Relaxed structures from a DFT study of these cases, among others:
- the reaction Al(NMe2)* + F* + HNMe2(g) → Al(NMe2)2* + HF(g) at a top Al atom (originally bonded to 5 F) on α-AlF3(01-12) at its fivefold site
- the reaction Al(NMe2)2* + F* → Al vacancy + AlF(NMe2)2(g) at a top Al atom (originally bonded to 5 F) on α-AlF3(01-12) at its fivefold site
- the reaction Al* + 3 F* → Al vacancy + AlF3(g) at a top Al atom (originally bonded to 5 F) on α-AlF3(01-12) at its fivefold site
- the reaction Al* + 3 F* + 2 HNMe2(g) → Al vacancy + AlF(NMe2)2(g) + 2 HF(g) at a top Al atom (originally bonded to 5 F) on α-AlF3(01-12) at its fivefold site
- the vacancy left by removing a top Al atom (originally bonded to 5 F) and 3 F on α-AlF3(01-12) at its fivefold site
- the etch reaction AlF3(s) + 2 HNMe2(g) → AlF(NMe2)2(g) + 2 HF(g) of bulk AlF3 (R-3c)
- gaseous AlF(NMe2)2
- the reaction Al(NMe2)* + F* + Ga(NMe2)3(g) → Al(NMe2)2* + GaF(NMe2)2(g) at a top Al atom (originally bonded to 5 F) on α-AlF3(01-12) at its fivefold site

They can include metastable forms and reference structures, such as a clean host or a free molecule. Learned potentials proposed many of the starting structures, and made any amorphous part.

A slab (Al48C4F142H12N2), relaxed in r2SCAN+rVV10 with the first 56 atoms held:
208
Lattice="13.872 0 0 0.5614 13.8607 0 0 0 30" pbc="T T F"
F 6.68 0.451 6
F 13.616 0.451 6.001
F 3.353 3.916 6
F 10.285 3.914 6.001
F 6.958 7.379 6.001
F 13.898 7.383 6
F 3.633 10.847 6
F 10.57 10.849 6
F 1.965 0.369 7.363
F 8.901 0.369 7.363
F 3.991 1.794 7.396
F 10.927 1.794 7.397
F 5.574 3.834 7.363
F 12.509 3.834 7.362
F 0.663 5.26 7.395
F 7.6 5.259 7.396
F 2.246 7.3 7.363
F 9.181 7.299 7.362
F 4.272 8.725 7.396
F 11.207 8.725 7.395
F 5.854 10.765 7.363
F 12.791 10.765 7.363
F 0.944 12.19 7.396
F 7.88 12.19 7.396
Al 0.153 0.141 7.579
Al 7.089 0.141 7.579
Al 3.762 3.606 7.579
Al 10.697 3.606 7.58
Al 0.434 7.072 7.579
Al 7.37 7.071 7.579
Al 4.042 10.536 7.579
Al 10.978 10.537 7.579
Al 3.605 0.18 7.966
Al 10.541 0.18 7.967
Al 0.277 3.646 7.966
Al 7.214 3.645 7.967
Al 3.886 7.111 7.966
Al 10.822 7.111 7.965
Al 0.559 10.576 7.966
Al 7.494 10.576 7.966
F 6.93 1.913 8.076
F 13.866 1.913 8.076
F 2.002 3.298 8.083
F 8.938 3.297 8.086
F 3.603 5.378 8.076
F 10.539 5.378 8.075
F 5.611 6.763 8.085
F 12.546 6.763 8.082
F 7.211 8.843 8.075
F 14.147 8.843 8.077
F 2.283 10.227 8.084
F 9.219 10.228 8.083
F 3.883 12.308 8.076
F 10.819 12.308 8.077
F 5.891 13.693 8.084
F 12.827 13.693 8.084
F 4.128 3.333 9.419
F 0.827 6.797 9.408
F 7.756 6.802 9.415
F 4.426 10.266 9.425
F 11.361 10.277 9.432
F 1.092 13.737 9.433
F 8.027 13.728 9.425
F 11.042 3.36 9.467
F 3.294 0.595 9.619
F 10.241 0.566 9.63
F 6.888 4.077 9.609
F 13.858 4.07 9.616
F 3.573 7.544 9.613
F 10.483 7.572 9.591
F 7.192 11.001 9.618
F 14.122 11.004 9.616
F 11.23 5.503 10.815
F 12.685 7.538 10.848
F 5.456 0.584 10.885
F 12.397 0.583 10.899
F 0.679 2.011 10.917
F 7.593 2.011 10.867
F 2.117 4.051 10.91
F 9.047 4.084 10.884
F 4.274 5.48 10.86
F 5.745 7.535 10.856
F 0.97 8.946 10.853
F 7.894 8.948 10.868
F 2.421 10.988 10.88
F 9.361 10.981 10.905
F 4.561 12.403 10.891
F 11.488 12.396 10.98
Al 7.214 0.278 11.142
Al 3.879 3.737 11.13
Al 0.566 7.207 11.109
Al 7.494 7.204 11.123
Al 4.171 10.665 11.14
Al 0.271 0.275 11.155
Al 11.112 10.652 11.153
Al 7.36 3.747 11.335
Al 10.798 3.777 11.279
Al 4.038 7.204 11.339
Al 10.96 7.183 11.277
Al 0.71 10.67 11.346
Al 3.744 0.274 11.357
Al 10.679 0.303 11.385
Al 0.389 3.745 11.363
Al 7.641 10.674 11.351
F 3.501 2.037 11.621
F 10.407 2.04 11.638
F 5.597 3.423 11.594
F 12.543 3.404 11.592
F 7.087 5.519 11.609
F 14.042 5.524 11.612
F 2.283 6.884 11.605
F 9.21 6.891 11.605
F 10.733 8.937 11.606
F 3.787 8.966 11.622
F 5.887 10.345 11.616
F 12.834 10.328 11.611
F 7.389 12.433 11.62
F 14.332 12.426 11.628
F 2.554 13.809 11.621
F 9.483 13.812 11.627
F 14.141 7.708 12.837
F 6.888 0.736 12.881
F 13.842 0.725 12.906
F 3.573 4.217 12.854
F 10.582 4.298 12.914
F 7.189 7.72 12.854
F 10.799 10.957 12.929
F 3.852 11.125 12.882
F 7.743 3.43 13.043
F 11.371 6.928 13.019
F 11.091 0.045 13.105
F 0.69 3.506 13.118
F 4.474 6.925 13.053
F 1.105 10.38 13.073
F 8.031 10.402 13.078
F 4.686 13.853 13.081
F 5.726 4.068 14.318
F 7.806 5.621 14.253
F 2.455 7.537 14.312
F 9.048 0.609 14.397
F 4.275 2.118 14.406
F 0.939 5.61 14.416
F 9.373 7.514 14.433
F 4.551 9.064 14.428
F 12.93 10.801 14.409
F 6.008 11.007 14.397
F 1.146 12.509 14.435
F 8.133 12.535 14.442
Al 7.317 0.425 14.527
F 2.104 0.573 14.457
Al 3.997 3.858 14.487
Al 0.728 7.34 14.456
Al 7.585 7.337 14.483
Al 4.266 10.801 14.526
Al 0.354 0.407 14.558
F 11.142 2.147 14.626
Al 11.188 10.748 14.592
Al 11.136 7.161 14.746
Al 7.493 3.869 14.826
F 12.619 4.136 14.84
Al 3.886 0.385 14.922
F 12.925 7.068 14.949
Al 4.184 7.3 14.889
F 11.359 8.957 14.899
Al 0.839 10.755 14.913
Al 7.751 10.799 14.91
Al 10.805 0.418 14.951
F 2.372 3.519 15.01
Al 0.561 3.859 14.962
F 5.692 0.104 15.113
F 7.217 2.074 15.138
F 9.258 3.741 15.115
F 3.887 5.501 15.113
F 5.979 7.036 15.119
F 7.516 8.969 15.121
F 2.64 10.497 15.115
F 9.543 10.511 15.149
F 11.154 12.401 15.062
F 12.618 0.114 15.18
F 0.276 2.059 15.177
F 0.626 8.933 15.164
F 4.166 12.439 15.15
Al 10.987 3.768 15.584
N 10.849 5.89 16.094
H 8.697 5.917 16.256
F 7.093 4.357 16.382
F 3.6 0.805 16.505
F 3.818 7.705 16.461
F 0.488 11.142 16.493
F 7.427 11.151 16.504
F 10.365 0.475 16.556
F 0.606 4.326 16.569
H 12.871 5.669 16.833
C 9.581 6.141 16.843
C 11.908 6.042 17.161
H 9.539 7.172 17.217
N 11.037 3.185 17.27
H 13.101 2.745 17.369
H 11.999 7.091 17.466
H 8.941 3.309 17.574
H 9.53 5.476 17.702
C 12.187 2.618 17.944
H 11.61 5.446 18.021
H 12.04 1.547 18.141
C 9.85 2.983 18.081
H 9.724 1.923 18.335
H 12.363 3.106 18.917
H 9.915 3.538 19.034

A slab (Al48C4F142H12N2), relaxed in r2SCAN+rVV10 with the first 56 atoms held:
208
Lattice="13.872 0 0 0.5614 13.8607 0 0 0 30" pbc="T T F"
F 6.68 0.451 6
F 13.616 0.451 6.001
F 3.353 3.916 6
F 10.285 3.914 6.001
F 6.958 7.379 6.001
F 13.898 7.383 6
F 3.633 10.847 6
F 10.57 10.849 6
F 1.965 0.369 7.363
F 8.901 0.369 7.363
F 3.991 1.794 7.396
F 10.927 1.794 7.397
F 5.574 3.834 7.363
F 12.509 3.834 7.362
F 0.663 5.26 7.395
F 7.6 5.259 7.396
F 2.246 7.3 7.363
F 9.181 7.299 7.362
F 4.272 8.725 7.396
F 11.207 8.725 7.395
F 5.854 10.765 7.363
F 12.791 10.765 7.363
F 0.944 12.19 7.396
F 7.88 12.19 7.396
Al 0.153 0.141 7.579
Al 7.089 0.141 7.579
Al 3.762 3.606 7.579
Al 10.697 3.606 7.58
Al 0.434 7.072 7.579
Al 7.37 7.071 7.579
Al 4.042 10.536 7.579
Al 10.978 10.537 7.579
Al 3.605 0.18 7.966
Al 10.541 0.18 7.967
Al 0.277 3.646 7.966
Al 7.214 3.645 7.967
Al 3.886 7.111 7.966
Al 10.822 7.111 7.965
Al 0.559 10.576 7.966
Al 7.494 10.576 7.966
F 6.93 1.913 8.076
F 13.866 1.913 8.076
F 2.002 3.298 8.083
F 8.938 3.297 8.086
F 3.603 5.378 8.076
F 10.539 5.378 8.075
F 5.611 6.763 8.085
F 12.546 6.763 8.082
F 7.211 8.843 8.075
F 14.147 8.843 8.077
F 2.283 10.227 8.084
F 9.219 10.228 8.083
F 3.883 12.308 8.076
F 10.819 12.308 8.077
F 5.891 13.693 8.084
F 12.827 13.693 8.084
F 4.128 3.333 9.419
F 0.827 6.797 9.408
F 7.756 6.803 9.415
F 4.426 10.267 9.425
F 11.361 10.277 9.431
F 1.092 13.737 9.433
F 8.026 13.728 9.425
F 11.042 3.361 9.467
F 3.294 0.596 9.619
F 10.24 0.566 9.63
F 6.889 4.077 9.609
F 13.858 4.07 9.616
F 3.573 7.544 9.613
F 10.483 7.571 9.592
F 7.191 11.001 9.618
F 14.122 11.005 9.616
F 11.23 5.502 10.816
F 12.685 7.538 10.849
F 5.456 0.585 10.885
F 12.396 0.583 10.898
F 0.679 2.011 10.917
F 7.593 2.011 10.867
F 2.117 4.051 10.91
F 9.048 4.084 10.885
F 4.274 5.48 10.859
F 5.745 7.536 10.856
F 0.97 8.947 10.853
F 7.894 8.949 10.868
F 2.421 10.989 10.88
F 9.361 10.982 10.905
F 4.561 12.404 10.891
F 11.487 12.396 10.98
Al 7.214 0.278 11.141
Al 3.879 3.738 11.13
Al 0.566 7.207 11.109
Al 7.494 7.204 11.122
Al 4.171 10.666 11.14
Al 0.271 0.276 11.154
Al 11.111 10.652 11.152
Al 7.36 3.747 11.336
Al 10.798 3.777 11.28
Al 4.038 7.204 11.339
Al 10.96 7.184 11.277
Al 0.71 10.67 11.345
Al 3.744 0.274 11.356
Al 10.679 0.302 11.385
Al 0.389 3.745 11.363
Al 7.641 10.674 11.351
F 3.501 2.037 11.62
F 10.408 2.04 11.638
F 5.597 3.423 11.594
F 12.543 3.404 11.592
F 7.087 5.519 11.609
F 14.042 5.524 11.612
F 2.283 6.884 11.604
F 9.21 6.891 11.605
F 10.733 8.937 11.605
F 3.786 8.967 11.622
F 5.887 10.346 11.616
F 12.833 10.328 11.611
F 7.389 12.433 11.62
F 14.331 12.427 11.628
F 2.554 13.809 11.621
F 9.483 13.812 11.628
F 14.143 7.707 12.837
F 6.888 0.736 12.882
F 13.841 0.725 12.905
F 3.574 4.218 12.853
F 10.582 4.299 12.915
F 7.189 7.72 12.853
F 10.798 10.956 12.93
F 3.852 11.126 12.882
F 7.743 3.43 13.044
F 11.37 6.929 13.019
F 11.091 0.045 13.104
F 0.691 3.507 13.118
F 4.473 6.926 13.053
F 1.104 10.38 13.073
F 8.031 10.404 13.079
F 4.686 13.852 13.081
F 5.727 4.069 14.321
F 7.808 5.621 14.254
F 2.456 7.538 14.315
F 9.048 0.61 14.397
F 4.275 2.118 14.404
F 0.939 5.611 14.421
F 9.372 7.513 14.435
F 4.551 9.065 14.428
F 12.929 10.801 14.409
F 6.007 11.009 14.396
F 1.147 12.509 14.434
F 8.133 12.535 14.446
Al 7.316 0.426 14.528
F 2.104 0.573 14.454
Al 3.998 3.858 14.487
Al 0.729 7.341 14.457
Al 7.585 7.337 14.482
Al 4.265 10.802 14.526
Al 0.354 0.407 14.557
F 11.143 2.147 14.624
Al 11.188 10.748 14.592
Al 11.135 7.162 14.746
Al 7.495 3.869 14.828
F 12.621 4.136 14.841
Al 3.885 0.386 14.921
Al 10.805 0.417 14.949
F 12.925 7.068 14.947
Al 4.185 7.301 14.89
F 11.358 8.957 14.9
Al 0.838 10.755 14.912
Al 7.75 10.799 14.911
F 2.372 3.519 15.01
Al 0.561 3.858 14.963
F 5.69 0.105 15.113
F 7.217 2.074 15.139
F 9.26 3.741 15.116
F 3.887 5.501 15.113
F 5.98 7.035 15.118
F 7.515 8.968 15.12
F 2.64 10.498 15.115
F 9.542 10.511 15.149
F 11.152 12.401 15.062
F 12.617 0.112 15.178
F 0.276 2.058 15.176
F 0.626 8.933 15.165
F 4.165 12.44 15.151
Al 10.988 3.767 15.585
N 10.851 5.891 16.097
H 8.7 5.917 16.26
F 7.096 4.357 16.384
F 3.597 0.809 16.503
F 3.824 7.708 16.463
F 0.486 11.145 16.492
F 7.423 11.147 16.505
F 10.367 0.475 16.555
F 0.606 4.32 16.572
H 12.875 5.672 16.831
C 9.584 6.142 16.846
C 11.912 6.043 17.161
H 9.543 7.172 17.22
N 11.04 3.183 17.27
H 13.103 2.744 17.372
H 12.002 7.093 17.467
H 8.943 3.313 17.577
H 9.534 5.476 17.706
C 12.187 2.609 17.942
H 11.616 5.447 18.021
H 12.042 1.535 18.126
C 9.852 2.982 18.082
H 9.724 1.923 18.334
H 12.358 3.085 18.921
H 9.921 3.535 19.036

A slab (Al48C4F142H12N2), relaxed in r2SCAN+rVV10 with the first 56 atoms held:
208
Lattice="13.872 0 0 0.5614 13.8607 0 0 0 30" pbc="T T F"
F 6.68 0.451 6
F 13.616 0.451 6.001
F 3.353 3.916 6
F 10.285 3.914 6.001
F 6.958 7.379 6.001
F 13.898 7.383 6
F 3.633 10.847 6
F 10.57 10.849 6
F 1.965 0.369 7.363
F 8.901 0.369 7.363
F 3.991 1.794 7.396
F 10.927 1.794 7.397
F 5.574 3.834 7.363
F 12.509 3.834 7.362
F 0.663 5.26 7.395
F 7.6 5.259 7.396
F 2.246 7.3 7.363
F 9.181 7.299 7.362
F 4.272 8.725 7.396
F 11.207 8.725 7.395
F 5.854 10.765 7.363
F 12.791 10.765 7.363
F 0.944 12.19 7.396
F 7.88 12.19 7.396
Al 0.153 0.141 7.579
Al 7.089 0.141 7.579
Al 3.762 3.606 7.579
Al 10.697 3.606 7.58
Al 0.434 7.072 7.579
Al 7.37 7.071 7.579
Al 4.042 10.536 7.579
Al 10.978 10.537 7.579
Al 3.605 0.18 7.966
Al 10.541 0.18 7.967
Al 0.277 3.646 7.966
Al 7.214 3.645 7.967
Al 3.886 7.111 7.966
Al 10.822 7.111 7.965
Al 0.559 10.576 7.966
Al 7.494 10.576 7.966
F 6.93 1.913 8.076
F 13.866 1.913 8.076
F 2.002 3.298 8.083
F 8.938 3.297 8.086
F 3.603 5.378 8.076
F 10.539 5.378 8.075
F 5.611 6.763 8.085
F 12.546 6.763 8.082
F 7.211 8.843 8.075
F 14.147 8.843 8.077
F 2.283 10.227 8.084
F 9.219 10.228 8.083
F 3.883 12.308 8.076
F 10.819 12.308 8.077
F 5.891 13.693 8.084
F 12.827 13.693 8.084
F 0.811 6.804 9.418
F 7.753 6.798 9.414
F 4.422 10.267 9.416
F 11.363 10.271 9.409
F 1.102 13.722 9.406
F 8.034 13.726 9.418
F 4.127 3.373 9.496
F 11.042 3.38 9.483
F 3.303 0.599 9.62
F 10.218 0.609 9.612
F 6.9 4.09 9.607
F 13.872 4.079 9.615
F 3.565 7.506 9.619
F 10.496 7.51 9.613
F 7.166 11.014 9.607
F 14.106 10.996 9.611
F 7.622 2.016 10.847
F 5.728 7.522 10.835
F 9.338 11.01 10.84
F 5.469 0.594 10.885
F 12.394 0.596 10.855
F 0.692 2.012 10.859
F 9.074 4.088 10.924
F 12.662 7.53 10.858
F 0.929 8.942 10.88
F 7.873 8.955 10.852
F 2.403 10.988 10.867
F 4.562 12.407 10.873
F 11.501 12.425 10.865
F 2.154 4.077 10.966
F 4.282 5.47 10.997
F 11.193 5.474 11.017
Al 0.282 0.276 11.107
Al 7.218 0.279 11.127
Al 0.543 7.198 11.131
Al 7.473 7.214 11.116
Al 4.158 10.673 11.128
Al 11.09 10.689 11.111
Al 10.684 0.289 11.34
Al 0.425 3.743 11.349
Al 3.891 3.734 11.297
Al 7.361 3.75 11.304
Al 10.808 3.74 11.29
Al 10.945 7.226 11.337
Al 0.689 10.671 11.341
Al 7.628 10.682 11.331
Al 3.752 0.273 11.363
Al 4.018 7.209 11.355
F 3.5 2.016 11.649
F 10.407 2.024 11.637
F 12.545 3.374 11.577
F 7.106 5.511 11.62
F 14.026 5.51 11.608
F 2.261 6.897 11.614
F 9.182 6.921 11.615
F 3.771 8.978 11.593
F 10.689 8.998 11.575
F 5.878 10.353 11.607
F 12.8 10.361 11.609
F 7.386 12.444 11.617
F 14.317 12.434 11.596
F 2.553 13.8 11.606
F 9.492 13.806 11.615
F 5.646 3.402 11.652
F 13.828 0.735 12.823
F 7.12 7.713 12.839
F 10.765 11.189 12.832
F 6.937 0.77 12.868
F 14.102 7.647 12.876
F 3.845 11.136 12.86
F 7.839 3.428 13.016
F 0.862 3.506 13.049
F 11.343 7.02 13.036
F 8.039 10.393 13.044
F 11.065 0.055 13.083
F 3.679 4.091 13.081
F 10.446 4.05 13.097
F 4.448 7.007 13.062
F 1.071 10.368 13.057
F 4.711 13.838 13.078
F 12.67 4.246 13.917
F 7.818 5.635 14.34
F 2.368 7.577 14.327
F 9.279 7.589 14.349
F 11.423 9.132 14.273
F 1.243 12.51 14.286
F 8.158 12.547 14.348
Al 0.397 0.374 14.445
F 2.115 0.606 14.432
F 4.189 2.102 14.433
F 4.558 9.09 14.415
F 6.023 11.038 14.368
F 12.938 11.016 14.422
Al 7.31 0.414 14.51
F 9.065 0.628 14.54
Al 0.644 7.413 14.533
Al 7.536 7.393 14.471
Al 4.276 10.82 14.502
Al 11.184 10.839 14.466
F 11.146 2.148 14.649
F 5.876 4.137 14.634
Al 7.595 3.851 14.708
Al 0.306 3.848 14.829
F 0.764 5.67 14.786
Al 11.061 7.444 14.815
Al 3.886 0.406 14.94
Al 10.865 0.36 14.93
Al 3.93 3.825 14.944
Al 11.149 3.938 14.909
Al 4.127 7.337 14.883
Al 0.855 10.821 14.888
Al 7.772 10.814 14.874
F 12.66 0.023 15.047
F 0.182 2.032 14.969
F 3.783 5.609 15.038
F 10.92 5.686 15.044
F 5.712 0.118 15.129
F 7.215 2.1 15.082
F 5.956 7.049 15.135
F 12.852 7.272 15.056
F 7.45 9.02 15.121
F 2.649 10.507 15.081
F 9.566 10.503 15.075
F 4.173 12.447 15.12
F 11.057 12.448 15.073
F 2.065 3.649 15.222
F 0.592 9.042 15.185
N 9.141 3.915 15.896
H 9.079 6.064 16.235
N 12.744 3.877 16.309
F 10.736 7.874 16.404
F 0.58 11.332 16.448
F 3.553 0.678 16.543
H 9.17 1.841 16.461
F 4.32 3.597 16.549
F 3.798 7.8 16.452
F 7.487 11.259 16.452
F 10.698 0.503 16.589
H 12.753 5.993 16.671
H 12.56 1.785 16.764
C 8.989 5.131 16.772
C 9.091 2.814 16.91
C 12.818 2.719 17.243
C 12.856 5.06 17.205
H 8.028 5.1 17.299
H 8.166 2.866 17.492
H 9.773 5.141 17.53
H 9.927 2.915 17.603
H 13.819 2.637 17.677
H 13.82 5.052 17.724
H 12.079 5.032 17.975
H 12.116 2.861 18.069

A slab (Al48C4F142H12N2), relaxed in r2SCAN+rVV10 with the first 56 atoms held:
208
Lattice="13.872 0 0 0.5614 13.8607 0 0 0 30" pbc="T T F"
F 6.68 0.451 6
F 13.616 0.451 6.001
F 3.353 3.916 6
F 10.285 3.914 6.001
F 6.958 7.379 6.001
F 13.898 7.383 6
F 3.633 10.847 6
F 10.57 10.849 6
F 1.965 0.369 7.363
F 8.901 0.369 7.363
F 3.991 1.794 7.396
F 10.927 1.794 7.397
F 5.574 3.834 7.363
F 12.509 3.834 7.362
F 0.663 5.26 7.395
F 7.6 5.259 7.396
F 2.246 7.3 7.363
F 9.181 7.299 7.362
F 4.272 8.725 7.396
F 11.207 8.725 7.395
F 5.854 10.765 7.363
F 12.791 10.765 7.363
F 0.944 12.19 7.396
F 7.88 12.19 7.396
Al 0.153 0.141 7.579
Al 7.089 0.141 7.579
Al 3.762 3.606 7.579
Al 10.697 3.606 7.58
Al 0.434 7.072 7.579
Al 7.37 7.071 7.579
Al 4.042 10.536 7.579
Al 10.978 10.537 7.579
Al 3.605 0.18 7.966
Al 10.541 0.18 7.967
Al 0.277 3.646 7.966
Al 7.214 3.645 7.967
Al 3.886 7.111 7.966
Al 10.822 7.111 7.965
Al 0.559 10.576 7.966
Al 7.494 10.576 7.966
F 6.93 1.913 8.076
F 13.866 1.913 8.076
F 2.002 3.298 8.083
F 8.938 3.297 8.086
F 3.603 5.378 8.076
F 10.539 5.378 8.075
F 5.611 6.763 8.085
F 12.546 6.763 8.082
F 7.211 8.843 8.075
F 14.147 8.843 8.077
F 2.283 10.227 8.084
F 9.219 10.228 8.083
F 3.883 12.308 8.076
F 10.819 12.308 8.077
F 5.891 13.693 8.084
F 12.827 13.693 8.084
F 4.123 3.332 9.427
F 0.814 6.807 9.424
F 7.747 6.807 9.416
F 4.425 10.264 9.424
F 11.36 10.267 9.43
F 1.102 13.729 9.422
F 8.037 13.722 9.416
F 11.053 3.358 9.455
F 3.299 0.601 9.618
F 10.228 0.592 9.614
F 6.88 4.074 9.608
F 13.883 4.062 9.625
F 3.564 7.54 9.613
F 10.499 7.593 9.595
F 7.187 10.996 9.619
F 14.12 10.989 9.621
F 9.048 4.076 10.831
F 11.243 5.519 10.792
F 5.473 0.586 10.863
F 12.406 0.577 10.887
F 0.693 2.007 10.916
F 7.613 2.011 10.872
F 4.271 5.477 10.857
F 5.731 7.526 10.862
F 12.682 7.555 10.877
F 0.951 8.937 10.908
F 7.882 8.945 10.884
F 2.416 10.979 10.882
F 9.354 10.98 10.902
F 4.566 12.398 10.879
F 11.491 12.404 10.886
F 2.125 4.04 10.967
Al 0.288 0.273 11.134
Al 7.225 0.276 11.125
Al 3.895 3.733 11.143
Al 0.552 7.193 11.139
Al 7.485 7.2 11.128
Al 4.168 10.661 11.139
Al 11.106 10.67 11.143
Al 3.765 0.27 11.346
Al 10.682 0.297 11.341
Al 7.379 3.751 11.336
Al 10.798 3.786 11.258
Al 4.023 7.198 11.341
Al 10.957 7.192 11.292
Al 0.388 3.734 11.394
Al 0.704 10.667 11.352
Al 7.635 10.67 11.353
F 3.522 2.028 11.633
F 10.415 2.025 11.625
F 5.62 3.411 11.597
F 12.539 3.394 11.583
F 7.093 5.515 11.615
F 14.034 5.51 11.625
F 2.27 6.882 11.613
F 9.208 6.892 11.583
F 3.781 8.965 11.618
F 10.733 8.967 11.64
F 5.883 10.347 11.624
F 12.821 10.355 11.63
F 7.39 12.432 11.616
F 14.342 12.427 11.624
F 2.573 13.799 11.61
F 9.491 13.797 11.611
F 6.928 0.742 12.863
F 13.866 0.718 12.873
F 3.649 4.222 12.866
F 10.535 4.332 12.853
F 14.118 7.63 12.901
F 7.145 7.675 12.86
F 3.852 11.127 12.881
F 10.798 11.134 12.907
F 11.389 6.949 13.037
F 7.787 3.502 13.055
F 4.402 6.916 13.065
F 1.094 10.378 13.081
F 8.028 10.387 13.083
F 4.769 13.84 13.056
F 11.617 13.78 13.057
F 0.652 3.503 13.166
F 9.351 7.758 14.122
F 11.283 2.104 14.236
F 2.197 0.596 14.322
F 4.374 2.124 14.415
F 5.802 4.136 14.365
F 2.372 7.473 14.447
F 4.522 9.047 14.383
F 6.013 10.977 14.441
F 12.957 11.074 14.387
F 1.305 12.491 14.423
F 8.164 12.536 14.36
Al 0.463 0.36 14.485
Al 7.333 0.414 14.502
F 9.096 0.599 14.524
Al 4.07 3.865 14.502
F 8.012 5.667 14.486
Al 7.635 7.376 14.489
Al 4.263 10.783 14.523
F 0.803 5.57 14.627
Al 0.622 7.306 14.555
Al 11.217 10.938 14.56
Al 11.058 7.454 14.702
F 11.483 9.173 14.662
Al 10.919 0.474 14.829
Al 3.935 0.381 14.884
F 2.42 3.506 14.949
Al 7.6 3.873 14.867
Al 4.179 7.292 14.901
Al 0.852 10.766 14.905
Al 7.778 10.807 14.906
F 12.688 0.019 15.026
F 5.726 0.061 15.117
F 7.194 2.058 15.074
F 9.336 3.469 15.131
Al 0.582 3.768 15.061
F 12.642 3.892 15.058
F 6.001 7.038 15.062
F 12.795 7.078 15.077
F 0.52 8.967 15.139
F 2.643 10.456 15.13
F 9.594 10.588 15.127
F 4.166 12.432 15.12
F 0.368 1.935 15.208
F 3.909 5.497 15.153
F 7.537 8.994 15.182
F 11.137 12.544 15.262
Al 11.029 3.22 15.76
F 10.438 7.005 16.158
F 7.185 4.219 16.448
F 3.586 0.785 16.459
N 10.81 1.356 16.537
F 3.899 7.751 16.476
F 0.5 11.184 16.48
F 7.514 11.265 16.486
F 0.757 4.001 16.704
H 8.696 1.502 16.799
H 12.889 1.456 17.041
H 12.919 5.21 17.115
N 11.013 4.305 17.184
C 9.571 1.107 17.312
H 9.433 0.036 17.5
C 11.942 1.148 17.481
H 9.011 3.787 17.669
H 12.019 0.098 17.783
C 12.061 5.115 17.77
H 11.683 6.119 18.002
C 9.852 4.358 18.054
H 9.499 5.392 18.173
H 9.622 1.612 18.277
H 11.788 1.765 18.368
H 12.43 4.681 18.712
H 10.088 3.985 19.065
